Relaxed point defects in Ti6InGa (Pm-3)

Each is one defect in a periodic cell, named by the atoms that it adds and removes. Nearby atoms may have rearranged, and its site needn't be the most stable one. Unless it was free, the lattice is the bulk crystal's, which may come from another functional.

One Ti vacancy (Ga8In8Ti47), relaxed in PBEsol:
63
Lattice="10.1892 0 0 0 10.1892 0 0 0 10.1892" pbc="T T T"
In 0.026 0 0.03
In 5.081 0 0.034
Ti 7.632 1.281 0.024
Ti 7.66 3.79 0.008
In 0.015 5.095 0
In 5.113 5.095 0.004
Ti 7.66 6.399 0.008
Ti 7.632 8.908 0.024
Ti 0.045 2.532 1.314
Ti 5.105 2.567 1.311
Ti 5.105 7.623 1.311
Ti 0.045 7.657 1.314
Ti 1.539 0 2.547
Ti 6.361 0 2.547
Ti 8.933 0 2.547
Ga 7.66 2.527 2.547
Ga 2.553 2.597 2.547
Ti 1.283 5.095 2.547
Ti 3.799 5.095 2.547
Ti 6.417 5.095 2.547
Ti 8.907 5.095 2.547
Ga 2.553 7.592 2.547
Ga 7.66 7.662 2.547
Ti 0.045 2.532 3.781
Ti 5.105 2.567 3.784
Ti 5.105 7.623 3.784
Ti 0.045 7.657 3.781
In 0.026 0 5.065
In 5.081 0 5.06
Ti 2.554 1.305 5.128
Ti 7.632 1.281 5.071
Ti 2.565 3.788 5.099
Ti 7.66 3.79 5.087
In 0.015 5.095 5.094
In 5.113 5.095 5.091
Ti 2.565 6.401 5.099
Ti 7.66 6.399 5.087
Ti 2.554 8.884 5.128
Ti 7.632 8.908 5.071
Ti 0.008 2.541 6.384
Ti 5.105 2.543 6.37
Ti 0.008 7.648 6.384
Ti 5.105 7.646 6.37
Ti 1.301 0 7.642
Ti 3.825 0 7.642
Ti 6.423 0 7.642
Ti 8.898 0 7.642
Ga 2.558 2.547 7.642
Ga 7.651 2.548 7.642
Ti 1.309 5.095 7.642
Ti 3.817 5.095 7.642
Ti 6.411 5.095 7.642
Ti 8.904 5.095 7.642
Ga 2.558 7.642 7.642
Ga 7.651 7.641 7.642
Ti 0.008 2.541 8.9
Ti 5.105 2.543 8.914
Ti 0.008 7.648 8.9
Ti 5.105 7.646 8.914
Ti 2.554 1.305 10.156
Ti 2.565 3.788 10.185
Ti 2.565 6.401 10.185
Ti 2.554 8.884 10.156

One In vacancy (Ga8In7Ti48), relaxed in PBEsol:
63
Lattice="10.1892 0 0 0 10.1892 0 0 0 10.1892" pbc="T T T"
In 5.095 0 0
Ti 2.49 1.274 0
Ti 7.7 1.274 0
Ti 2.554 3.78 0
Ti 7.635 3.78 0
In 0 5.095 0
In 5.095 5.095 0
Ti 2.554 6.409 0
Ti 7.635 6.409 0
Ti 2.49 8.915 0
Ti 7.7 8.915 0
Ti 0 2.49 1.274
Ti 5.095 2.541 1.298
Ti 5.095 7.648 1.298
Ti 0 7.7 1.274
Ti 1.274 0 2.49
Ti 8.915 0 2.49
Ti 1.298 5.095 2.541
Ti 3.8 5.095 2.544
Ti 6.39 5.095 2.544
Ti 8.891 5.095 2.541
Ti 3.78 0 2.554
Ti 6.409 0 2.554
Ga 2.55 2.55 2.55
Ga 7.639 2.55 2.55
Ga 2.55 7.639 2.55
Ga 7.639 7.639 2.55
Ti 5.095 2.544 3.8
Ti 0 2.554 3.78
Ti 0 7.635 3.78
Ti 5.095 7.645 3.8
In 0 0 5.095
In 5.095 0 5.095
Ti 2.541 1.298 5.095
Ti 7.648 1.298 5.095
Ti 2.544 3.8 5.095
Ti 7.645 3.8 5.095
In 0 5.095 5.095
In 5.095 5.095 5.095
Ti 2.544 6.39 5.095
Ti 7.645 6.39 5.095
Ti 2.541 8.891 5.095
Ti 7.648 8.891 5.095
Ti 5.095 2.544 6.39
Ti 0 2.554 6.409
Ti 0 7.635 6.409
Ti 5.095 7.645 6.39
Ti 3.78 0 7.635
Ti 6.409 0 7.635
Ga 2.55 2.55 7.639
Ga 7.639 2.55 7.639
Ti 1.298 5.095 7.648
Ti 3.8 5.095 7.645
Ti 6.39 5.095 7.645
Ti 8.891 5.095 7.648
Ga 2.55 7.639 7.639
Ga 7.639 7.639 7.639
Ti 1.274 0 7.7
Ti 8.915 0 7.7
Ti 0 2.49 8.915
Ti 5.095 2.541 8.891
Ti 5.095 7.648 8.891
Ti 0 7.7 8.915

One Ga vacancy (Ga7In8Ti48), relaxed in PBEsol:
63
Lattice="10.1892 0 0 0 10.1892 0 0 0 10.1892" pbc="T T T"
Ti 7.642 1.294 0.008
Ti 7.642 3.8 0.008
Ti 5.12 2.547 1.294
Ti 10.164 2.547 1.294
Ti 0.008 7.642 1.294
Ti 5.086 7.642 1.294
Ga 7.642 2.547 2.547
Ti 1.294 5.12 2.547
Ti 3.801 5.12 2.547
Ti 6.384 5.099 2.547
Ti 8.9 5.099 2.547
Ga 2.547 7.642 2.547
Ga 7.642 7.642 2.547
Ti 1.294 10.164 2.547
Ti 3.801 10.164 2.547
Ti 6.384 10.184 2.547
Ti 8.9 10.184 2.547
Ti 5.12 2.547 3.801
Ti 10.164 2.547 3.801
Ti 0.008 7.642 3.8
Ti 5.086 7.642 3.8
Ti 2.547 1.294 5.12
Ti 7.642 1.294 5.086
Ti 2.547 3.801 5.12
Ti 7.642 3.8 5.086
In 5.098 5.098 5.098
In 10.186 5.098 5.098
Ti 2.547 6.384 5.099
Ti 7.642 6.4 5.096
Ti 2.547 8.9 5.099
Ti 7.642 8.883 5.096
In 5.098 10.186 5.098
In 10.186 10.186 5.098
Ti 5.099 2.547 6.384
Ti 10.184 2.547 6.384
Ti 5.096 7.642 6.4
Ti 10.188 7.642 6.4
Ti 1.294 0.008 7.642
Ti 3.8 0.008 7.642
Ga 2.547 2.547 7.642
Ga 7.642 2.547 7.642
Ti 1.294 5.086 7.642
Ti 3.8 5.086 7.642
Ti 6.4 5.096 7.642
Ti 8.883 5.096 7.642
Ga 2.547 7.642 7.642
Ga 7.642 7.642 7.642
Ti 6.4 10.188 7.642
Ti 8.883 10.188 7.642
Ti 5.099 2.547 8.9
Ti 10.184 2.547 8.9
Ti 5.096 7.642 8.883
Ti 10.188 7.642 8.883
Ti 2.547 1.294 10.164
Ti 2.547 3.801 10.164
In 5.098 5.098 10.186
In 10.186 5.098 10.186
Ti 2.547 6.384 10.184
Ti 7.642 6.4 10.188
Ti 2.547 8.9 10.184
Ti 7.642 8.883 10.188
In 5.098 10.186 10.186
In 10.186 10.186 10.186
